Relaxed structures from a DFT study of C on Si's site in SiO2 (P3221)

They can include metastable forms and reference structures, such as a clean host or a free molecule. Learned potentials proposed many of the starting structures, and made any amorphous part.

A periodic cell (CO96Si47, charge +1, net moment 1 μB), relaxed in HSE06:
144
Lattice="-12.4556 4.3147 0 -2.4911 -12.9442 0 7.4733 4.3147 10.9336" pbc="T T T"
Si -13.721 -6.389 0.014
Si -6.189 -2.058 0.014
Si -8.747 -6.413 0.056
O -4.744 -10.481 0.64
O -2.302 -6.09 0.695
O -9.749 -1.792 0.748
O -4.76 -1.817 0.714
O -7.213 2.521 0.675
O -12.259 2.648 0.726
O -7.365 -6.166 0.83
O -12.327 -6.019 0.751
O -12.257 -2.574 1.002
O -2.273 -11.261 1.147
O -9.882 -6.909 1.128
O -4.811 -6.822 1.074
O -7.257 -2.544 1.123
O -2.255 -2.493 1.125
O -4.737 1.763 1.109
O -9.724 1.978 1.13
Si -3.711 -10.895 1.799
Si -11.258 -6.501 1.827
Si -1.17 -6.505 1.76
Si -8.674 -2.283 1.841
Si -3.688 -2.268 1.83
Si -6.162 2.038 1.806
Si -11.144 2.245 1.799
Si -6.198 -6.599 1.857
O -11.954 -7.91 2.494
O -9.182 -3.654 2.529
O -4.155 -3.64 2.529
O -6.686 0.681 2.494
O -6.594 -7.984 2.583
O -1.651 -7.8 2.586
O -1.715 0.737 2.581
O -0.904 -5.257 2.744
O 0.9 -3.306 2.71
O -3.526 -9.664 2.823
O -3.562 -1.111 2.946
O 1.391 -0.747 2.88
O -6.021 3.188 2.933
O -11.056 -5.456 3.01
O -6.038 -5.432 2.956
O -8.532 -1.134 2.965
C 1.962 0.354 3.163
Si -2.598 -8.605 3.601
Si -0.068 -4.223 3.638
Si -7.579 -0.023 3.636
Si -7.564 -8.676 3.668
Si -10.087 -4.33 3.677
Si -5.083 -4.338 3.65
Si -2.641 -0.012 3.67
O 1.442 1.049 4.092
O -8.518 -7.561 4.341
O -3.544 -7.602 4.419
O -11.035 -3.236 4.371
O -6.009 -3.238 4.374
O -1.095 -3.247 4.395
O -8.501 1.088 4.366
O -3.595 1.053 4.405
O -1.62 -9.409 4.619
O -4.133 -5.05 4.74
O 0.848 -5.005 4.705
O -6.623 -0.703 4.736
O -9.146 -5.04 4.769
O -1.664 -0.704 4.753
O -4.181 3.569 4.815
O -9.054 3.634 4.97
Si 1.349 2.203 5.343
Si -8.632 -6.404 5.459
Si -3.661 -6.394 5.485
Si 1.317 -6.353 5.45
Si -6.141 -2.056 5.462
Si -1.189 -2.06 5.481
Si -3.656 2.218 5.517
Si -8.579 2.158 5.559
O 2.787 2.368 6.006
O -7.205 -6.126 6.145
O -9.697 -1.782 6.116
O -4.715 -1.758 6.148
O 0.257 -1.801 6.146
O -2.191 2.458 6.146
O -2.225 -6.126 6.158
O -7.146 2.364 6.234
O 0.281 1.684 6.42
O -4.716 -6.818 6.626
O 0.266 -6.78 6.596
O -7.208 -2.492 6.591
O -2.232 -2.495 6.623
O 2.725 -2.528 6.61
O -7.191 6.065 6.588
O -4.645 1.772 6.708
Si -1.1 1.993 7.238
Si 3.816 2.029 7.224
Si -6.158 -6.561 7.292
Si -1.167 -6.546 7.297
Si -8.65 -2.227 7.259
Si -3.672 -2.22 7.284
Si 1.289 -2.241 7.303
Si -6.079 2.008 7.391
O -1.633 -7.902 8.03
O 3.315 -7.894 7.982
O -4.187 -3.582 7.965
O 0.793 -3.58 8.035
O -1.552 0.644 8.002
O 3.307 0.721 7.999
O -4.153 5.023 8.002
O -6.554 0.662 8.128
O 3.901 -5.354 8.346
O -0.916 3.172 8.323
O 3.894 3.269 8.253
O -6.055 -5.39 8.4
O -1.076 -5.38 8.402
O -3.535 -1.063 8.398
O 1.425 -1.061 8.387
O -6.011 3.219 8.452
Si 2.332 -8.613 9.038
Si -5.092 -4.297 9.082
Si -0.14 -4.301 9.136
Si -7.633 0.015 9.134
Si -2.559 0.007 9.101
Si 2.357 0.036 9.106
Si -5.07 4.336 9.133
Si -0.088 4.312 9.111
O -3.463 1.17 9.745
O 1.379 -7.53 9.755
O -6.01 -3.207 9.837
O 3.886 -3.162 9.778
O 1.404 1.133 9.796
O -1.079 5.375 9.834
O -1.1 -3.234 9.867
O -5.995 5.438 9.851
O -4.112 -5 10.154
O 0.798 -5.012 10.237
O 3.277 -0.651 10.234
O 5.724 3.611 10.17
O -6.824 -0.727 10.313
O -1.733 -0.722 10.287
O 0.81 3.637 10.266
O -4.12 3.665 10.251
Si 1.282 -6.397 10.899
Si 3.75 -2.028 10.919
Si -3.66 2.267 10.905
Si 6.257 2.299 10.927
Si -1.16 6.594 10.894

A periodic cell (CO96Si47), relaxed in HSE06:
144
Lattice="-12.4556 4.3147 0 -2.4911 -12.9442 0 7.4733 4.3147 10.9336" pbc="T T T"
Si -13.661 -6.413 0.016
Si -3.692 -6.395 0.047
Si -6.169 -2.079 0.016
Si -8.753 -6.422 0.062
Si -1.126 -1.967 0.099
O -4.782 -10.373 0.685
O -9.737 -1.816 0.683
O -4.738 -1.83 0.708
O -7.208 2.514 0.66
O -7.336 -6.141 0.774
O -2.275 -6.122 0.756
O -12.305 -6.204 0.859
O 0.236 -1.607 0.9
O -2.346 -11.196 1.048
O -4.795 -6.806 1.143
O -12.226 -2.574 1.054
O -7.248 -2.511 1.138
O -4.745 1.778 1.093
O -9.718 1.931 1.096
O -9.826 -6.953 1.156
O -2.227 -2.479 1.163
Si -3.727 -10.863 1.795
Si -1.144 -6.546 1.821
Si -8.686 -2.258 1.823
Si -3.673 -2.263 1.837
Si -6.165 2.046 1.798
Si -11.215 -6.685 1.945
Si -6.216 -6.56 1.852
Si -11.053 2.247 1.93
O -9.183 -3.622 2.53
O -4.137 -3.639 2.537
O -6.668 0.678 2.485
O -1.77 0.761 2.543
O -6.648 -7.933 2.568
O -1.604 -7.864 2.617
O 0.943 -3.433 2.651
O -9.164 4.86 2.673
O -0.915 -5.315 2.833
O -3.516 -9.68 2.864
O -6.084 -5.376 2.939
O -8.581 -1.074 2.919
O -3.598 -1.095 2.946
O -6.017 3.187 2.932
O -11.009 -5.496 3.015
O 1.651 -0.957 3.102
Si -2.543 -8.669 3.648
Si -5.092 -4.322 3.645
Si -0.031 -4.245 3.644
Si -7.63 0.034 3.608
Si -7.586 -8.652 3.659
Si -10.08 -4.344 3.663
Si -2.675 0.019 3.651
C -9.984 4.323 3.655
O 1.64 0.972 4.194
O -8.526 1.21 4.261
O -8.543 -7.564 4.365
O -11.016 -3.244 4.377
O -5.985 -3.191 4.363
O -1.028 -3.207 4.365
O -3.639 1.068 4.401
O -3.479 -7.635 4.451
O -1.591 -9.502 4.645
O -4.166 -5.087 4.72
O 0.863 -5.011 4.747
O -6.733 -0.677 4.745
O -1.701 -0.68 4.727
O -9.179 3.785 4.651
O -9.111 -5.019 4.761
O -4.139 3.614 4.768
Si 1.389 2.086 5.363
Si -8.732 2.376 5.357
Si -8.64 -6.389 5.466
Si -3.658 -6.411 5.482
Si 1.319 -6.375 5.468
Si -6.185 -2.018 5.451
Si -1.227 -2.036 5.451
Si -3.727 2.242 5.505
O -7.2 -6.135 6.137
O -2.241 -6.092 6.17
O -9.717 -1.802 6.183
O -4.782 -1.684 6.165
O 0.144 -1.725 6.223
O -2.291 2.411 6.216
O 2.739 2.412 6.175
O -7.352 2.633 6.166
O 2.629 -2.438 6.431
O 0.23 1.629 6.403
O -2.325 -2.53 6.517
O -4.718 -6.841 6.617
O 0.245 -6.814 6.585
O -7.229 -2.52 6.572
O -4.854 1.881 6.598
O -7.198 6.115 6.609
Si -1.123 1.959 7.235
Si -6.16 -6.581 7.284
Si -1.175 -6.541 7.291
Si -8.642 -2.257 7.295
Si -3.719 -2.225 7.25
Si 1.269 -2.208 7.261
Si 3.828 2.043 7.306
Si -6.278 2.172 7.294
O -4.236 -3.596 7.912
O -1.645 -7.89 8.027
O -9.107 -3.622 8.012
O 0.819 -3.571 7.997
O -1.566 0.627 8.038
O -6.737 0.808 8.023
O -4.163 5.006 7.99
O 3.371 0.699 8.06
O -0.911 3.155 8.3
O -6.06 -5.42 8.398
O -1.059 -5.363 8.379
O 3.957 -5.413 8.407
O -3.524 -1.105 8.389
O 1.474 -1.081 8.389
O 3.952 3.231 8.392
O -6.124 3.335 8.412
Si 2.395 -8.618 9.12
Si -5.087 -4.325 9.066
Si -0.128 -4.273 9.103
Si -7.579 0.003 9.138
Si -2.581 -0.023 9.115
Si 2.404 -0.007 9.136
Si -0.081 4.284 9.095
Si -5.099 4.358 9.132
O -3.524 1.115 9.747
O 1.44 -7.504 9.786
O -5.992 -3.251 9.845
O -1.089 -3.203 9.827
O 1.437 1.065 9.848
O -1.065 5.33 9.842
O 3.916 -3.281 9.916
O -5.896 5.509 9.925
O -4.074 -5.04 10.095
O 0.791 -4.989 10.215
O -6.591 -0.723 10.199
O 3.327 -0.727 10.24
O -4.17 3.597 10.204
O 0.846 3.593 10.218
O -1.767 -0.73 10.315
O 5.804 3.662 10.271
Si 1.284 -6.355 10.906
Si -3.677 2.234 10.893
Si -1.157 6.567 10.884

A periodic cell (CO96Si47, charge +1, net moment 1 μB), relaxed in DD-r2SCAN (41.7% exact exchange):
144
Lattice="-12.2604 4.2471 0 -2.4521 -12.7414 0 7.3562 4.2471 10.7833" pbc="T T T"
Si -13.493 -6.265 0.011
Si -6.076 -2.01 0.012
Si -8.597 -6.295 0.054
O -4.629 -10.324 0.591
O -2.207 -6.001 0.639
O -7.059 2.479 0.631
O -12.079 -5.941 0.698
O -9.536 -1.772 0.683
O -4.633 -1.792 0.66
O -12.022 2.604 0.669
O -7.192 -6.071 0.766
O -4.675 -6.722 1.113
O -12.003 -2.535 1.053
O -4.622 1.733 1.128
O -2.193 -11.074 1.167
O -9.673 -6.809 1.158
O -7.088 -2.509 1.15
O -2.172 -2.466 1.15
O -9.53 1.931 1.15
Si -1.141 -6.44 1.745
Si -3.649 -10.757 1.772
Si -6.086 -6.522 1.833
Si -11.064 -6.423 1.808
Si -8.521 -2.271 1.813
Si -3.619 -2.264 1.803
Si -6.057 1.982 1.782
Si -10.96 2.185 1.771
O -11.778 -7.819 2.439
O -6.602 0.627 2.427
O -6.52 -7.903 2.51
O -1.662 -7.749 2.496
O -9.057 -3.635 2.462
O -4.119 -3.632 2.456
O -1.708 0.658 2.492
O 0.847 -3.302 2.632
O -3.521 -9.572 2.838
O -0.939 -5.237 2.777
O -3.538 -1.145 2.945
O 1.349 -0.766 2.862
O -5.96 3.097 2.93
O -10.914 -5.397 2.999
O -5.976 -5.391 2.958
O -8.43 -1.149 2.953
C 1.914 0.334 3.112
Si -7.48 -8.54 3.619
Si -2.598 -8.485 3.555
Si -9.959 -4.257 3.627
Si -5.038 -4.27 3.602
Si -0.11 -4.159 3.602
Si -7.496 -0.019 3.586
Si -2.632 -0.017 3.614
O 1.4 1.059 4.005
O -8.418 -7.403 4.244
O -3.519 -7.436 4.316
O -10.889 -3.137 4.273
O -5.951 -3.142 4.271
O -1.121 -3.148 4.305
O -8.403 1.121 4.261
O -3.568 1.087 4.285
O -1.633 -9.239 4.601
O -9.032 -4.92 4.743
O -4.101 -4.924 4.722
O 0.802 -4.876 4.699
O -6.562 -0.648 4.717
O -1.676 -0.644 4.736
O -4.148 3.557 4.791
O -8.921 3.635 4.914
Si 1.331 2.17 5.273
Si -8.495 -6.283 5.386
Si -3.598 -6.27 5.412
Si 1.304 -6.229 5.383
Si -6.045 -2.002 5.389
Si -1.173 -1.999 5.417
Si -3.599 2.201 5.433
Si -8.442 2.154 5.472
O 2.77 2.329 5.902
O -7.057 -6.037 6.032
O -2.15 -6.031 6.037
O -9.505 -1.752 6.006
O 0.286 -1.767 6.03
O -4.607 -1.731 6.03
O -2.131 2.413 6.028
O -7 2.344 6.101
O 0.304 1.632 6.364
O 0.303 -6.684 6.546
O -7.059 -2.463 6.541
O 2.718 -2.48 6.55
O -7.048 5.965 6.532
O -4.603 -6.717 6.573
O -2.163 -2.454 6.581
O -4.546 1.722 6.63
Si -1.086 1.926 7.139
Si 3.755 1.961 7.129
Si -6.056 -6.492 7.195
Si -1.142 -6.475 7.197
Si -8.511 -2.228 7.166
Si -3.618 -2.213 7.19
Si 1.272 -2.235 7.201
Si -5.986 1.945 7.276
O 3.226 -7.832 7.826
O -4.158 -3.578 7.814
O 3.224 0.642 7.845
O -1.637 -7.835 7.872
O 0.749 -3.582 7.872
O -1.573 0.582 7.859
O -4.111 4.889 7.858
O -6.505 0.601 7.956
O -0.937 3.07 8.249
O 3.793 3.157 8.192
O -5.994 -5.358 8.327
O -1.092 -5.351 8.33
O 3.805 -5.338 8.292
O -3.528 -1.097 8.332
O 1.366 -1.103 8.323
O -5.94 3.113 8.368
Si 2.258 -8.49 8.916
Si -5.051 -4.236 8.958
Si -0.169 -4.242 9.006
Si -7.548 0.004 9.01
Si -2.563 -0.003 8.982
Si 2.289 0.019 8.985
Si -0.117 4.232 8.983
Si -5.023 4.255 9.007
O 1.324 -7.378 9.584
O 3.795 -3.086 9.614
O 1.358 1.145 9.626
O -3.453 1.179 9.58
O -5.959 -3.121 9.659
O -1.112 -3.148 9.689
O -1.086 5.323 9.662
O -5.937 5.382 9.671
O -4.081 -4.883 10.057
O 0.763 -4.896 10.13
O 3.203 -0.611 10.133
O 5.602 3.59 10.073
O -6.724 -0.669 10.205
O -1.738 -0.676 10.185
O -4.09 3.638 10.154
O 0.776 3.61 10.155
Si 1.27 -6.279 10.747
Si -1.133 6.507 10.744
Si 3.709 -1.983 10.773
Si -3.59 2.247 10.759
Si 6.167 2.276 10.775

A periodic cell (CO96Si47), relaxed in DD-r2SCAN (41.7% exact exchange):
144
Lattice="-12.2604 4.2471 0 -2.4521 -12.7414 0 7.3562 4.2471 10.7833" pbc="T T T"
Si -13.43 -6.289 0.017
Si -3.615 -6.266 0.042
Si -6.055 -2.024 0.01
Si -8.59 -6.301 0.058
Si -1.096 -1.915 0.094
O -4.648 -10.232 0.623
O -9.524 -1.791 0.635
O -7.048 2.469 0.614
O -7.155 -6.042 0.711
O -2.178 -6.022 0.69
O -4.612 -1.801 0.653
O -12.045 -6.116 0.793
O -11.976 2.672 0.844
O -2.245 -11.019 1.092
O -11.973 -2.534 1.088
O -4.618 1.755 1.118
O -9.514 1.875 1.12
O -9.605 -6.842 1.183
O -4.655 -6.705 1.172
O -7.078 -2.485 1.155
O -2.144 -2.446 1.183
Si -3.656 -10.73 1.769
Si -6.096 -6.488 1.821
Si -1.113 -6.475 1.793
Si -8.524 -2.253 1.797
Si -3.602 -2.256 1.807
Si -6.053 1.991 1.775
Si -11.014 -6.601 1.916
Si -10.865 2.188 1.903
O -6.576 0.626 2.42
O -6.566 -7.862 2.479
O -1.619 -7.804 2.514
O -9.048 -3.611 2.463
O -4.1 -3.629 2.458
O -1.759 0.683 2.461
O 0.888 -3.415 2.578
O -9.032 4.748 2.603
O -3.512 -9.585 2.873
O -6.007 -5.348 2.942
O -0.937 -5.29 2.851
O -8.457 -1.103 2.914
O -3.569 -1.128 2.942
O -5.955 3.1 2.929
O -10.859 -5.44 3.006
O 1.617 -0.979 3.091
Si -7.494 -8.515 3.603
Si -2.54 -8.544 3.59
Si -9.947 -4.272 3.613
Si -5.038 -4.259 3.594
Si -0.07 -4.181 3.602
Si -7.526 0.026 3.561
Si -2.664 0.012 3.597
C -9.837 4.25 3.601
O 1.605 0.981 4.099
O -8.413 1.212 4.171
O -3.448 -7.47 4.345
O -8.427 -7.393 4.257
O -10.868 -3.144 4.271
O -5.925 -3.111 4.261
O -1.057 -3.121 4.273
O -3.606 1.1 4.286
O -1.593 -9.327 4.612
O -9.043 3.754 4.61
O -4.114 -4.957 4.699
O -8.998 -4.896 4.742
O 0.823 -4.883 4.73
O -6.634 -0.63 4.717
O -1.712 -0.63 4.712
O -4.102 3.604 4.739
Si 1.384 2.064 5.285
Si -8.571 2.353 5.283
Si -8.49 -6.265 5.391
Si -3.583 -6.285 5.407
Si 1.315 -6.249 5.393
Si -6.069 -1.972 5.376
Si -1.197 -1.981 5.385
Si -3.652 2.23 5.421
O -7.04 -6.037 6.021
O -2.15 -5.999 6.049
O -4.646 -1.677 6.038
O 2.749 2.379 6.049
O -7.175 2.592 6.039
O -9.51 -1.772 6.055
O 0.204 -1.697 6.082
O -2.204 2.376 6.079
O 2.65 -2.398 6.392
O 0.277 1.588 6.352
O 0.298 -6.711 6.537
O -7.062 -2.481 6.524
O -2.222 -2.487 6.499
O -4.721 1.838 6.542
O -4.595 -6.733 6.563
O -7.034 6.006 6.552
Si -1.094 1.897 7.131
Si -6.047 -6.504 7.185
Si -1.137 -6.471 7.192
Si -8.491 -2.247 7.195
Si -3.645 -2.221 7.162
Si 1.265 -2.201 7.159
Si 3.784 1.978 7.202
Si -6.158 2.109 7.19
O -4.186 -3.592 7.772
O 0.775 -3.566 7.837
O -4.113 4.881 7.845
O -1.638 -7.827 7.863
O -8.992 -3.609 7.861
O -1.58 0.564 7.879
O 3.292 0.628 7.894
O -6.646 0.744 7.867
O -0.924 3.052 8.232
O -5.987 -5.381 8.325
O 3.87 -5.372 8.331
O -1.066 -5.338 8.313
O -3.515 -1.135 8.326
O 1.418 -1.118 8.322
O 3.869 3.124 8.316
O -6.043 3.235 8.332
Si -5.038 -4.258 8.947
Si 2.328 -8.489 8.992
Si -0.149 -4.215 8.976
Si -7.486 0.003 9.011
Si -2.572 -0.03 8.991
Si 2.337 -0.011 9.006
Si -0.105 4.211 8.965
Si -5.038 4.285 9.007
O 1.381 -7.359 9.611
O -3.489 1.133 9.583
O -5.938 -3.154 9.661
O 3.827 -3.177 9.726
O -1.094 -3.122 9.656
O 1.392 1.099 9.657
O -1.07 5.292 9.656
O -5.829 5.46 9.744
O -4.045 -4.914 10.015
O 0.77 -4.872 10.107
O -6.515 -0.666 10.104
O 3.247 -0.664 10.145
O -4.12 3.581 10.109
O 0.808 3.583 10.12
O -1.754 -0.683 10.203
O 5.689 3.647 10.165
Si -3.597 2.219 10.748
Si -1.127 6.481 10.735
Si 1.28 -6.24 10.751

A periodic cell (CO96Si47, charge +1, net moment 1 μB), relaxed in r2SCAN:
144
Lattice="-12.2978 4.2601 0 -2.4596 -12.7802 0 7.3787 4.2601 10.8319" pbc="T T T"
Si -13.526 -6.275 0.01
Si -6.084 -2.002 0.01
Si -8.615 -6.306 0.052
O -4.619 -10.338 0.572
O -2.182 -6.011 0.619
O -4.615 -1.784 0.635
O -7.054 2.502 0.612
O -12.028 2.617 0.643
O -7.181 -6.079 0.737
O -12.086 -5.967 0.684
O -9.531 -1.765 0.657
O -4.656 -6.76 1.142
O -12.006 -2.546 1.095
O -2.179 -11.113 1.188
O -9.669 -6.847 1.188
O -7.077 -2.522 1.177
O -2.148 -2.485 1.179
O -4.61 1.734 1.156
O -9.529 1.917 1.179
Si -3.658 -10.802 1.779
Si -6.096 -6.554 1.839
Si -11.084 -6.459 1.824
Si -1.14 -6.477 1.759
Si -8.537 -2.284 1.818
Si -3.622 -2.281 1.81
Si -6.071 1.982 1.791
Si -10.986 2.173 1.775
O -11.801 -7.879 2.449
O -9.084 -3.67 2.449
O -4.136 -3.672 2.439
O -6.625 0.603 2.415
O -6.549 -7.956 2.497
O -1.674 -7.818 2.475
O -1.722 0.623 2.469
O 0.84 -3.352 2.615
O -0.98 -5.284 2.834
O -3.561 -9.63 2.885
O 1.33 -0.793 2.897
O -10.963 -5.426 3.033
O -6.014 -5.426 2.991
O -8.479 -1.165 2.986
O -3.575 -1.169 2.982
O -6.006 3.092 2.968
C 1.914 0.321 3.134
Si -7.518 -8.563 3.637
Si -2.621 -8.517 3.572
Si -9.996 -4.264 3.642
Si -5.066 -4.281 3.615
Si -0.131 -4.175 3.625
Si -7.531 -0.015 3.601
Si -2.656 -0.015 3.626
O 1.384 1.079 4.012
O -8.467 -7.402 4.241
O -3.554 -7.436 4.306
O -10.939 -3.121 4.266
O -5.994 -3.131 4.261
O -1.151 -3.133 4.302
O -3.602 1.117 4.272
O -8.454 1.15 4.251
O -1.646 -9.24 4.653
O -9.061 -4.901 4.789
O -4.119 -4.904 4.767
O 0.796 -4.858 4.754
O -6.591 -0.619 4.763
O -1.692 -0.611 4.781
O -4.168 3.601 4.837
O -8.965 3.672 4.969
Si 1.34 2.185 5.307
Si -8.514 -6.287 5.412
Si -3.603 -6.275 5.433
Si 1.315 -6.236 5.41
Si -6.061 -1.998 5.411
Si -1.175 -1.988 5.441
Si -8.458 2.185 5.484
Si -3.604 2.22 5.453
O 2.804 2.351 5.916
O -7.05 -6.045 6.038
O -2.127 -6.039 6.034
O 0.309 -1.756 6.033
O -9.509 -1.742 6.016
O -4.597 -1.729 6.034
O -2.111 2.433 6.028
O -6.988 2.35 6.095
O 0.329 1.622 6.421
O -4.588 -6.746 6.623
O 0.332 -6.721 6.597
O -7.057 -2.484 6.59
O -2.145 -2.466 6.635
O 2.753 -2.479 6.599
O -7.042 5.98 6.586
O -4.528 1.713 6.678
Si -6.066 -6.524 7.227
Si -1.139 -6.507 7.224
Si -8.53 -2.247 7.201
Si -3.627 -2.231 7.223
Si 1.276 -2.244 7.231
Si -1.09 1.923 7.173
Si 3.773 1.955 7.166
Si -5.994 1.937 7.302
O -9.068 -3.627 7.838
O -4.174 -3.62 7.826
O -1.649 -7.89 7.876
O 0.75 -3.62 7.877
O -1.592 0.557 7.877
O 3.234 0.609 7.86
O -4.123 4.873 7.871
O -6.524 0.57 7.965
O -0.97 3.063 8.312
O 3.78 3.144 8.261
O -6.032 -5.395 8.388
O -1.117 -5.386 8.384
O 3.8 -5.379 8.358
O -3.569 -1.119 8.394
O 1.342 -1.123 8.386
O -5.978 3.103 8.42
Si 2.253 -8.517 8.96
Si -0.18 -4.254 9.04
Si -5.08 -4.249 8.999
Si -2.591 -0.004 9.026
Si 2.285 0.017 9.027
Si -0.129 4.246 9.021
Si -5.051 4.266 9.045
Si -7.574 0.002 9.052
O 1.307 -7.382 9.608
O 3.792 -3.08 9.633
O -3.494 1.197 9.608
O 1.344 1.168 9.646
O -6.005 -3.109 9.673
O -1.137 -3.138 9.703
O -5.983 5.415 9.685
O -1.109 5.362 9.681
O -4.104 -4.864 10.132
O 5.617 3.632 10.145
O 0.762 -4.881 10.193
O 3.206 -0.59 10.204
O -4.113 3.676 10.224
O 0.777 3.652 10.219
O -1.753 -0.652 10.255
O -6.734 -0.637 10.276
Si 1.279 -6.284 10.795
Si 3.73 -1.983 10.822
Si -3.595 2.265 10.812
Si 6.191 2.291 10.821
Si -1.13 6.539 10.792

A periodic cell (CO96Si47), relaxed in r2SCAN:
144
Lattice="-12.2978 4.2601 0 -2.4596 -12.7802 0 7.3787 4.2601 10.8319" pbc="T T T"
Si -13.464 -6.292 0.018
Si -3.62 -6.27 0.037
Si -6.067 -2.017 0.006
Si -8.607 -6.309 0.054
Si -1.095 -1.911 0.09
O -4.631 -10.259 0.599
O -9.523 -1.787 0.619
O -4.597 -1.795 0.629
O -7.043 2.487 0.597
O -7.146 -6.047 0.685
O -2.155 -6.029 0.662
O -12.047 -6.118 0.765
O -11.986 2.692 0.82
O -2.218 -11.055 1.13
O -11.981 -2.55 1.126
O -4.604 1.754 1.148
O -9.516 1.855 1.149
O -9.603 -6.873 1.208
O -4.638 -6.737 1.199
O -7.069 -2.505 1.18
O -2.125 -2.465 1.209
Si -3.662 -10.778 1.778
Si -6.105 -6.518 1.826
Si -1.116 -6.509 1.802
Si -8.539 -2.272 1.806
Si -3.608 -2.273 1.812
Si -6.065 1.989 1.785
Si -11.039 -6.628 1.921
Si -10.895 2.179 1.909
O -4.12 -3.668 2.443
O -6.596 0.601 2.412
O -1.764 0.646 2.443
O -6.591 -7.916 2.461
O -1.641 -7.867 2.49
O -9.072 -3.653 2.454
O 0.869 -3.457 2.561
O -9.065 4.732 2.584
O -3.562 -9.64 2.916
O -0.977 -5.335 2.899
O -10.911 -5.472 3.042
O -6.044 -5.387 2.979
O -3.603 -1.151 2.976
O -8.497 -1.127 2.952
O -5.998 3.095 2.965
O 1.6 -1.011 3.135
Si -2.572 -8.572 3.605
Si -7.528 -8.537 3.617
Si -9.986 -4.285 3.631
Si -5.066 -4.271 3.61
Si -0.095 -4.198 3.621
Si -7.555 0.026 3.58
Si -2.682 0.009 3.611
C -9.881 4.261 3.616
O 1.588 1.009 4.088
O -8.459 1.229 4.171
O -3.489 -7.467 4.334
O -8.471 -7.392 4.253
O -10.922 -3.134 4.266
O -5.972 -3.103 4.254
O -1.094 -3.116 4.276
O -3.635 1.126 4.275
O -1.612 -9.327 4.66
O -4.129 -4.933 4.747
O -9.074 3.795 4.656
O -9.03 -4.881 4.792
O 0.818 -4.868 4.775
O -6.651 -0.602 4.765
O -1.725 -0.604 4.758
O -4.118 3.647 4.78
Si 1.393 2.083 5.312
Si -8.588 2.368 5.31
Si -8.508 -6.273 5.419
Si -3.587 -6.288 5.431
Si 1.327 -6.257 5.416
Si -6.08 -1.97 5.401
Si -1.194 -1.976 5.415
Si -3.653 2.249 5.439
O -7.035 -6.045 6.033
O -2.125 -6.009 6.048
O -4.628 -1.682 6.042
O -7.163 2.611 6.043
O -9.51 -1.765 6.056
O 0.239 -1.693 6.08
O -2.18 2.4 6.076
O 2.785 2.405 6.054
O 0.305 1.579 6.409
O 2.694 -2.417 6.453
O -4.579 -6.758 6.617
O 0.33 -6.743 6.591
O -7.055 -2.497 6.578
O -2.194 -2.497 6.568
O -4.703 1.829 6.59
O -7.029 6.01 6.604
Si -6.056 -6.533 7.223
Si -1.133 -6.504 7.222
Si -8.512 -2.263 7.226
Si -3.649 -2.239 7.201
Si 1.276 -2.221 7.192
Si -1.095 1.894 7.165
Si 3.801 1.972 7.233
Si -6.163 2.102 7.22
O -4.199 -3.632 7.792
O 0.77 -3.61 7.844
O -1.647 -7.886 7.867
O -9.028 -3.648 7.872
O -1.602 0.538 7.891
O 3.292 0.596 7.899
O -6.667 0.714 7.874
O -4.12 4.866 7.864
O -0.956 3.043 8.298
O -6.025 -5.415 8.39
O -1.094 -5.378 8.375
O 3.857 -5.406 8.392
O -3.561 -1.153 8.392
O 1.395 -1.145 8.388
O 3.858 3.111 8.379
O -6.074 3.222 8.391
Si 2.321 -8.516 9.032
Si -5.067 -4.268 8.994
Si -0.162 -4.231 9.014
Si -7.522 0.006 9.048
Si -2.6 -0.029 9.034
Si 2.328 -0.011 9.043
Si -0.118 4.226 9.004
Si -5.06 4.297 9.05
O 1.359 -7.367 9.632
O -3.525 1.157 9.609
O 3.814 -3.159 9.736
O -5.985 -3.139 9.68
O -1.118 -3.114 9.675
O 1.372 1.126 9.67
O -1.093 5.334 9.672
O -5.873 5.495 9.757
O -4.069 -4.894 10.098
O 0.771 -4.859 10.172
O -6.543 -0.633 10.175
O 3.248 -0.63 10.215
O -4.136 3.624 10.189
O 0.805 3.627 10.188
O 5.701 3.688 10.232
O -1.765 -0.657 10.268
Si 1.291 -6.25 10.799
Si -3.602 2.238 10.804
Si -1.125 6.512 10.787
